Relaxed point defects in K4SrU3O12 (Im-3m)

Each is one defect in a periodic cell, named by the atoms that it adds and removes. Nearby atoms may have rearranged, and its site needn't be the most stable one. Unless it was free, the lattice is the bulk crystal's, which may come from another functional.

Co in place of one Sr atom (CoK16O48Sr3U12, charge -1), loosely relaxed in r2SCAN:
80
Lattice="-8.7023 -8.7023 0 -8.7023 0 -8.7023 0 -8.7023 -8.7023" pbc="T T T"
O -13.035 -13.069 -15.488
K -15.387 -15.367 -15.37
K -10.739 -10.722 -15.369
O -8.667 -8.738 -14.966
O -13.034 -15.489 -13.066
U -17.4 -13.057 -13.056
Sr -13.035 -13.074 -13.074
O -10.62 -13.073 -13.068
U -13.051 -8.708 -13.056
O -10.881 -8.708 -13.059
U -8.696 -8.709 -13.056
O -8.696 -6.523 -13.059
O -15.468 -13.039 -13.042
O -8.696 -10.888 -13.028
O -13.068 -10.639 -13.043
O -6.52 -8.71 -13.026
O -8.715 -8.689 -11.118
O -8.696 -13.028 -10.887
K -15.171 -10.933 -10.936
K -10.87 -10.873 -10.873
K -6.534 -10.875 -10.872
O -13.076 -8.718 -10.861
O -4.379 -8.71 -10.886
K -10.873 -6.531 -10.864
K -6.535 -6.533 -10.87
O -8.685 -4.326 -10.861
K -10.741 -15.364 -10.723
O -13.066 -13.04 -10.64
Co -16.981 -9.119 -9.121
O -15.167 -8.764 -8.771
O -8.637 -2.229 -8.774
O -8.671 -14.965 -8.737
U -13.051 -13.055 -8.708
O -10.882 -13.056 -8.708
U -8.696 -13.055 -8.709
O -6.518 -13.028 -8.709
O -8.711 -11.117 -8.689
O -13.08 -10.862 -8.715
O -4.377 -10.889 -8.708
U -13.125 -8.714 -8.714
O -11.164 -8.681 -8.682
Sr -8.731 -8.671 -8.674
O -6.288 -8.694 -8.69
U -4.349 -8.708 -8.709
O -2.439 -8.733 -8.736
O -13.121 -6.551 -8.718
O -4.349 -6.521 -8.711
O -8.724 -6.234 -8.683
O -10.851 -4.279 -8.721
U -8.69 -4.273 -8.716
O -6.545 -4.321 -8.719
O -4.368 -4.336 -6.781
K -1.985 -6.717 -6.716
O -13.125 -8.714 -6.553
O -8.69 -4.278 -6.554
K -6.598 -2.107 -6.567
O -8.696 -13.058 -6.524
K -10.871 -10.867 -6.534
K -6.533 -10.872 -6.535
O -4.346 -8.708 -6.523
K -10.866 -6.533 -6.54
K -6.541 -6.53 -6.533
O -8.722 -8.685 -6.239
U -8.698 -4.352 -4.352
O -6.77 -4.354 -4.358
Sr -4.339 -4.363 -4.364
O -4.348 -1.933 -4.36
U -4.351 -0.006 -4.351
O -8.689 -10.864 -4.328
O -10.85 -8.719 -4.277
U -8.69 -8.716 -4.278
O -6.543 -8.717 -4.327
O -4.364 -6.782 -4.334
O -8.689 -6.551 -4.279
O -1.921 -4.339 -4.334
O -8.629 -8.775 -2.236
K -6.598 -6.566 -2.104
K -2.134 -2.105 -2.102
O -4.347 -4.357 -1.935
U -4.35 -4.351 -0.006

Co in place of one Sr atom (CoK16O48Sr3U12, atomic moments summing to 3 μB), loosely relaxed in r2SCAN:
80
Lattice="-8.7023 -8.7023 0 -8.7023 0 -8.7023 0 -8.7023 -8.7023" pbc="T T T"
O -13.061 -13.064 -15.482
K -10.815 -10.78 -15.323
K -15.242 -15.251 -15.242
O -8.669 -8.707 -15.15
O -13.06 -15.486 -13.07
O -15.482 -13.067 -13.058
O -10.621 -13.045 -13.061
O -8.695 -10.863 -13.062
O -10.852 -8.708 -13.114
U -8.698 -8.705 -13.128
O -6.553 -8.697 -13.088
O -8.701 -6.546 -13.062
Sr -13.046 -13.054 -13.046
O -13.055 -10.624 -13.045
O -8.715 -8.705 -11.174
O -8.698 -13.159 -10.86
K -10.858 -10.889 -10.858
K -6.554 -10.887 -10.858
O -13.114 -8.701 -10.852
O -4.343 -8.704 -10.882
K -10.859 -6.521 -10.858
K -6.555 -6.52 -10.858
O -8.704 -4.247 -10.861
K -10.758 -15.385 -10.759
K -15.32 -10.78 -10.817
O -13.061 -13.047 -10.622
O -8.67 -15.219 -8.672
O -10.86 -13.161 -8.697
U -8.7 -13.195 -8.701
O -6.547 -13.137 -8.698
U -4.355 -13.055 -8.702
O -8.711 -11.231 -8.712
O -13.062 -10.863 -8.701
O -4.398 -10.892 -8.701
O -15.151 -8.707 -8.669
U -13.13 -8.705 -8.699
O -11.176 -8.701 -8.715
Sr -8.728 -8.703 -8.727
O -6.281 -8.708 -8.718
U -4.342 -8.705 -8.7
O -2.414 -8.703 -8.673
O -13.063 -6.546 -8.696
O -4.4 -6.517 -8.698
O -8.717 -6.173 -8.715
U -4.355 -4.353 -8.703
O -6.549 -4.266 -8.701
O -10.861 -4.25 -8.7
U -8.702 -4.208 -8.701
O -8.674 -2.182 -8.672
Co -8.449 0 -8.449
O -4.361 -4.339 -6.78
K -10.858 -10.888 -6.554
K -6.554 -10.885 -6.555
O -13.088 -8.704 -6.553
K -2.114 -6.629 -6.618
K -10.858 -6.521 -6.554
K -6.554 -6.522 -6.554
O -8.696 -13.14 -6.547
O -4.366 -8.707 -6.526
O -8.7 -4.269 -6.548
K -6.541 -2.154 -6.541
O -8.718 -8.704 -6.281
U -8.703 -13.055 -4.355
O -8.695 -10.892 -4.401
O -6.526 -8.701 -4.367
U -4.357 -8.705 -4.357
O -8.704 -6.517 -4.398
U -8.702 -4.354 -4.355
O -1.919 -4.365 -4.363
O -6.78 -4.343 -4.36
O -4.377 -1.923 -4.368
U -4.355 -0.002 -4.355
O -10.882 -8.711 -4.343
U -8.7 -8.705 -4.342
O -4.337 -6.785 -4.347
Sr -4.344 -4.355 -4.344
O -8.672 -8.706 -2.414
K -6.62 -6.63 -2.111
K -2.058 -2.024 -2.057
O -4.36 -4.368 -1.919

Co in place of one Sr atom (CoK16O48Sr3U12, charge +2, atomic moments summing to 2.9 μB), loosely relaxed in r2SCAN:
80
Lattice="-8.7023 -8.7023 0 -8.7023 0 -8.7023 0 -8.7023 -8.7023" pbc="T T T"
O -13.051 -13.068 -15.495
K -10.851 -10.754 -15.301
K -15.204 -15.246 -15.203
O -8.676 -8.7 -15.158
O -13.074 -15.496 -13.08
O -15.495 -13.068 -13.05
O -10.607 -13.04 -13.051
O -10.825 -8.705 -13.116
U -8.701 -8.704 -13.116
O -6.589 -8.699 -13.107
U -8.702 -4.353 -13.053
Sr -13.043 -13.053 -13.043
O -8.698 -10.891 -13.038
O -13.054 -10.613 -13.047
O -8.702 -6.517 -13.037
O -8.715 -8.705 -11.179
K -10.854 -10.876 -10.854
K -6.565 -10.879 -10.851
K -15.299 -10.756 -10.852
O -4.375 -8.705 -10.889
K -10.855 -6.535 -10.854
K -6.566 -6.53 -10.852
K -10.782 -15.422 -10.782
O -8.691 -13.257 -10.77
O -13.116 -8.701 -10.825
O -8.697 -4.152 -10.77
O -13.051 -13.04 -10.607
O -10.769 -13.259 -8.692
U -8.691 -13.211 -8.692
O -6.62 -13.193 -8.692
O -8.721 -11.227 -8.724
O -13.042 -10.892 -8.701
O -4.44 -10.937 -8.702
O -15.16 -8.703 -8.677
U -13.118 -8.703 -8.702
O -11.18 -8.704 -8.715
Sr -8.737 -8.706 -8.736
O -6.297 -8.707 -8.718
U -4.381 -8.705 -8.706
O -2.489 -8.696 -8.691
O -13.035 -6.518 -8.699
O -4.442 -6.469 -8.701
O -8.727 -6.185 -8.725
U -13.053 -4.354 -8.702
U -4.351 -4.353 -8.703
O -10.771 -4.158 -8.695
U -8.693 -4.2 -8.693
O -6.626 -4.209 -8.696
O -8.584 -15.672 -8.582
O -8.581 -1.727 -8.581
Co -17.077 -8.701 -8.375
O -4.351 -4.338 -6.793
O -8.691 -13.198 -6.622
K -10.851 -10.879 -6.566
K -6.565 -10.877 -6.566
O -13.108 -8.702 -6.591
K -2.151 -6.652 -6.597
K -10.851 -6.53 -6.567
K -6.566 -6.532 -6.565
O -8.696 -4.213 -6.624
O -4.379 -8.706 -6.531
K -6.503 -2.161 -6.503
O -8.718 -8.705 -6.297
O -8.699 -10.938 -4.442
O -10.89 -8.708 -4.374
U -8.706 -8.704 -4.381
O -6.53 -8.703 -4.379
U -4.362 -8.704 -4.361
O -8.704 -6.471 -4.443
U -8.702 -4.353 -4.351
O -1.904 -4.371 -4.353
O -6.793 -4.339 -4.351
O -4.386 -1.912 -4.38
U -4.36 -0.002 -4.36
O -4.34 -6.795 -4.347
Sr -4.341 -4.355 -4.341
O -8.691 -8.704 -2.489
K -6.598 -6.653 -2.15
K -2.076 -1.982 -2.076
O -4.351 -4.372 -1.904

Co in place of one Sr atom (CoK16O48Sr3U12, charge +2, atomic moments summing to 2.8 μB), loosely relaxed in HSE06:
80
Lattice="-8.7023 -8.7023 0 -8.7023 0 -8.7023 0 -8.7023 -8.7023" pbc="T T T"
O -13.052 -13.064 -15.516
K -10.827 -10.75 -15.312
K -15.219 -15.251 -15.218
O -8.659 -8.702 -15.12
O -13.072 -15.52 -13.076
O -15.516 -13.064 -13.051
O -10.587 -13.042 -13.051
O -10.803 -8.706 -13.109
U -8.698 -8.703 -13.115
O -6.605 -8.701 -13.1
Sr -13.043 -13.052 -13.043
O -8.696 -10.912 -13.034
O -13.048 -10.587 -13.043
O -8.7 -6.496 -13.033
O -8.71 -8.705 -11.196
O -4.389 -8.704 -10.896
K -10.776 -15.41 -10.776
K -10.836 -10.86 -10.837
K -6.583 -10.871 -10.84
K -15.312 -10.751 -10.828
O -13.109 -8.703 -10.803
K -10.837 -6.55 -10.836
K -6.584 -6.538 -10.841
O -8.694 -13.235 -10.746
O -8.698 -4.172 -10.746
O -13.052 -13.042 -10.587
O -10.745 -13.239 -8.696
U -8.693 -13.168 -8.693
O -6.649 -13.187 -8.695
O -8.72 -11.181 -8.722
O -4.446 -10.962 -8.705
O -13.035 -10.913 -8.699
O -15.121 -8.703 -8.659
U -13.114 -8.703 -8.698
O -11.196 -8.703 -8.71
Sr -8.747 -8.705 -8.747
O -6.283 -8.707 -8.709
U -4.409 -8.704 -8.706
O -2.557 -8.699 -8.702
O -13.032 -6.497 -8.697
O -4.448 -6.445 -8.703
O -8.723 -6.23 -8.722
U -4.355 -4.354 -8.701
O -10.746 -4.177 -8.697
U -8.695 -4.243 -8.694
O -6.654 -4.215 -8.697
O -8.585 -15.735 -8.584
O -8.583 -1.664 -8.583
Co -17.034 -8.701 -8.333
O -4.352 -4.342 -6.813
O -8.694 -13.191 -6.651
O -8.697 -4.219 -6.652
K -10.84 -10.871 -6.583
K -6.576 -10.875 -6.576
O -13.1 -8.704 -6.605
K -2.126 -6.657 -6.609
K -10.841 -6.538 -6.584
K -6.576 -6.534 -6.575
O -4.377 -8.706 -6.523
K -6.517 -2.157 -6.517
O -8.71 -8.705 -6.283
O -8.702 -10.964 -4.447
O -10.897 -8.707 -4.389
U -8.706 -8.704 -4.409
O -6.523 -8.704 -4.377
U -4.364 -8.703 -4.365
O -8.706 -6.446 -4.447
U -8.702 -4.353 -4.355
O -1.885 -4.367 -4.352
U 0 -4.354 -4.355
O -6.814 -4.343 -4.352
O -4.38 -1.887 -4.376
U -4.357 -0.001 -4.356
O -4.338 -6.821 -4.343
Sr -4.341 -4.356 -4.341
O -8.702 -8.704 -2.557
K -6.61 -6.657 -2.125
K -2.073 -1.996 -2.072
O -4.352 -4.368 -1.885
U -4.355 -4.354 0

Co in place of one Sr atom (CoK16O48Sr3U12, charge +1, atomic moments summing to 3.9 μB), loosely relaxed in HSE06:
80
Lattice="-8.7023 -8.7023 0 -8.7023 0 -8.7023 0 -8.7023 -8.7023" pbc="T T T"
O -13.053 -13.06 -15.511
K -10.813 -10.747 -15.317
K -15.241 -15.276 -15.241
O -8.638 -8.701 -15.047
O -13.058 -15.513 -13.063
O -15.512 -13.061 -13.052
O -10.592 -13.044 -13.057
O -10.828 -8.706 -13.105
U -8.693 -8.704 -13.093
O -6.572 -8.701 -13.068
Sr -13.045 -13.053 -13.046
O -8.694 -10.917 -13.005
O -13.052 -10.592 -13.045
O -8.7 -6.491 -13.001
O -8.717 -8.707 -11.18
O -4.375 -8.704 -10.882
K -10.765 -15.411 -10.765
O -8.701 -13.248 -10.772
K -10.83 -10.885 -10.831
K -6.588 -10.894 -10.834
K -15.316 -10.749 -10.815
O -13.105 -8.703 -10.827
K -10.831 -6.525 -10.831
K -6.588 -6.516 -10.835
O -8.703 -4.16 -10.77
O -13.056 -13.045 -10.592
O -10.772 -13.249 -8.7
U -8.696 -13.24 -8.697
O -6.63 -13.219 -8.699
U -4.357 -13.057 -8.702
O -8.714 -11.246 -8.717
O -4.464 -10.954 -8.705
O -13.006 -10.918 -8.698
U -13.092 -8.703 -8.692
O -11.18 -8.706 -8.718
Sr -8.742 -8.706 -8.742
O -6.296 -8.707 -8.716
U -4.412 -8.704 -8.701
O -2.556 -8.7 -8.688
O -13 -6.491 -8.696
O -4.464 -6.454 -8.703
O -8.719 -6.169 -8.717
U -4.357 -4.352 -8.702
O -10.77 -4.162 -8.701
U -8.699 -4.174 -8.699
O -6.636 -4.187 -8.701
O -8.642 -15.614 -8.643
O -15.046 -8.704 -8.638
O -8.645 -1.781 -8.644
Co -17.104 -8.702 -8.404
O -4.354 -4.346 -6.809
O -8.698 -13.221 -6.632
K -10.834 -10.893 -6.587
K -6.584 -10.896 -6.584
O -13.069 -8.705 -6.572
K -2.112 -6.66 -6.613
K -10.835 -6.518 -6.588
K -6.584 -6.514 -6.584
O -8.701 -4.188 -6.635
O -4.386 -8.707 -6.528
K -6.54 -2.132 -6.54
O -8.717 -8.705 -6.297
O -8.701 -10.955 -4.464
O -8.707 -6.454 -4.464
U -8.702 -13.058 -4.357
O -10.882 -8.708 -4.373
U -8.702 -8.704 -4.413
O -6.528 -8.703 -4.386
U -4.359 -8.702 -4.36
U -8.702 -4.352 -4.357
O -1.89 -4.363 -4.357
O -6.81 -4.348 -4.353
O -4.369 -1.893 -4.362
U -4.352 0 -4.353
O -4.341 -6.814 -4.346
Sr -4.343 -4.354 -4.343
O -8.686 -8.703 -2.556
K -6.613 -6.659 -2.112
K -2.062 -1.995 -2.061
O -4.355 -4.364 -1.89

Co in place of one Sr atom (CoK16O48Sr3U12, atomic moments summing to 2.9 μB), loosely relaxed in HSE06:
80
Lattice="-8.7023 -8.7023 0 -8.7023 0 -8.7023 0 -8.7023 -8.7023" pbc="T T T"
O -13.058 -13.064 -15.502
K -10.814 -10.781 -15.32
K -15.247 -15.251 -15.247
O -8.673 -8.706 -15.115
O -13.061 -15.506 -13.071
O -15.503 -13.067 -13.056
O -10.599 -13.043 -13.059
O -8.695 -10.86 -13.058
O -10.849 -8.708 -13.107
U -8.701 -8.704 -13.124
O -6.557 -8.698 -13.087
O -8.701 -6.548 -13.058
Sr -13.045 -13.053 -13.045
O -13.055 -10.602 -13.045
O -8.713 -8.705 -11.192
O -8.7 -13.153 -10.858
K -10.856 -10.882 -10.856
K -6.554 -10.884 -10.854
O -4.349 -8.704 -10.885
K -10.857 -6.526 -10.855
K -6.555 -6.524 -10.855
O -8.704 -4.254 -10.858
K -10.766 -15.379 -10.767
K -15.318 -10.782 -10.815
O -13.108 -8.701 -10.849
O -13.058 -13.045 -10.599
O -8.676 -15.188 -8.677
O -10.858 -13.154 -8.699
U -8.698 -13.196 -8.698
O -6.549 -13.133 -8.699
U -4.357 -13.055 -8.701
O -8.712 -11.254 -8.713
O -13.058 -10.86 -8.7
O -4.396 -10.894 -8.701
O -15.115 -8.708 -8.674
U -13.123 -8.703 -8.701
O -11.192 -8.701 -8.714
Sr -8.728 -8.704 -8.729
O -6.264 -8.708 -8.716
U -4.352 -8.705 -8.702
O -2.451 -8.701 -8.678
O -13.059 -6.548 -8.696
O -4.399 -6.513 -8.698
O -8.716 -6.155 -8.715
U -4.357 -4.352 -8.701
O -10.859 -4.256 -8.701
O -6.551 -4.272 -8.702
U -8.7 -4.215 -8.699
O -8.677 -2.222 -8.676
Co -8.442 -0.004 -8.443
O -4.358 -4.339 -6.8
K -10.855 -10.885 -6.554
K -6.555 -10.885 -6.556
O -13.087 -8.705 -6.557
K -2.112 -6.626 -6.614
K -10.855 -6.524 -6.555
K -6.556 -6.523 -6.556
O -8.701 -4.274 -6.55
O -8.697 -13.135 -6.549
O -4.367 -8.706 -6.525
K -6.545 -2.155 -6.545
O -8.717 -8.704 -6.265
U -8.701 -13.055 -4.357
O -8.696 -10.895 -4.399
U -8.702 -8.704 -4.353
O -6.524 -8.7 -4.368
U -4.355 -8.703 -4.355
O -8.703 -6.514 -4.397
U -8.701 -4.353 -4.357
O -1.897 -4.364 -4.36
O -6.801 -4.342 -4.358
O -4.377 -1.901 -4.368
U -4.355 -0.001 -4.354
O -10.885 -8.71 -4.349
O -4.337 -6.805 -4.348
Sr -4.344 -4.354 -4.343
O -8.677 -8.705 -2.451
K -6.616 -6.627 -2.11
K -2.064 -2.029 -2.063
O -4.357 -4.367 -1.897

Co in place of one Sr atom (CoK16O48Sr3U12, charge -1), loosely relaxed in HSE06:
80
Lattice="-8.7023 -8.7023 0 -8.7023 0 -8.7023 0 -8.7023 -8.7023" pbc="T T T"
O -13.041 -13.063 -15.504
K -15.377 -15.364 -15.366
K -10.743 -10.73 -15.365
O -8.681 -8.723 -14.901
O -13.04 -15.504 -13.061
Sr -13.037 -13.07 -13.071
O -10.603 -13.066 -13.062
U -13.052 -8.704 -13.054
U -4.355 -8.705 -13.05
O -15.491 -13.044 -13.048
U -8.7 -13.049 -13.05
O -8.7 -10.89 -13.023
O -13.063 -10.615 -13.047
O -10.891 -8.703 -13.046
U -8.7 -8.705 -13.033
O -6.515 -8.705 -13.024
O -8.701 -6.514 -13.047
O -8.713 -8.689 -11.125
O -8.699 -13.023 -10.89
K -15.176 -10.931 -10.932
K -10.879 -10.878 -10.878
K -6.527 -10.878 -10.879
O -13.058 -8.713 -10.868
O -4.381 -8.706 -10.89
K -10.881 -6.522 -10.873
K -6.527 -6.524 -10.878
O -8.691 -4.347 -10.869
K -10.743 -15.363 -10.733
O -13.061 -13.044 -10.616
Co -16.924 -9.183 -9.179
O -8.684 -14.899 -8.723
U -13.053 -13.054 -8.704
O -10.891 -13.043 -8.704
U -8.699 -13.032 -8.705
O -6.515 -13.024 -8.704
U -4.355 -13.05 -8.706
O -8.71 -11.123 -8.691
O -13.059 -10.867 -8.711
O -4.38 -10.89 -8.704
O -15.037 -8.743 -8.744
U -13.093 -8.709 -8.71
O -11.164 -8.684 -8.685
Sr -8.726 -8.678 -8.68
O -6.281 -8.694 -8.692
U -4.372 -8.705 -8.705
O -2.505 -8.72 -8.722
O -13.093 -6.54 -8.714
O -4.361 -6.513 -8.706
O -8.721 -6.24 -8.686
O -10.864 -4.309 -8.716
U -8.695 -4.309 -8.711
O -6.537 -4.344 -8.712
O -8.661 -2.367 -8.744
O -4.365 -4.337 -6.798
K -2.003 -6.699 -6.7
K -6.606 -2.097 -6.582
O -8.702 -13.045 -6.515
K -10.88 -10.872 -6.524
K -6.527 -10.878 -6.526
O -13.095 -8.709 -6.541
O -4.359 -8.703 -6.514
K -10.876 -6.527 -6.53
K -6.533 -6.523 -6.524
O -8.695 -4.308 -6.541
O -8.719 -8.686 -6.241
U -8.7 -13.054 -4.353
O -6.792 -4.35 -4.354
Sr -4.342 -4.36 -4.36
O -4.352 -1.91 -4.356
O -8.692 -10.869 -4.349
O -10.862 -8.714 -4.307
U -8.694 -8.711 -4.311
O -6.536 -8.712 -4.347
O -4.363 -6.798 -4.336
O -8.692 -6.541 -4.308
O -1.905 -4.34 -4.337
O -8.656 -8.749 -2.368
K -6.606 -6.582 -2.097
K -2.119 -2.096 -2.096
O -4.352 -4.352 -1.911
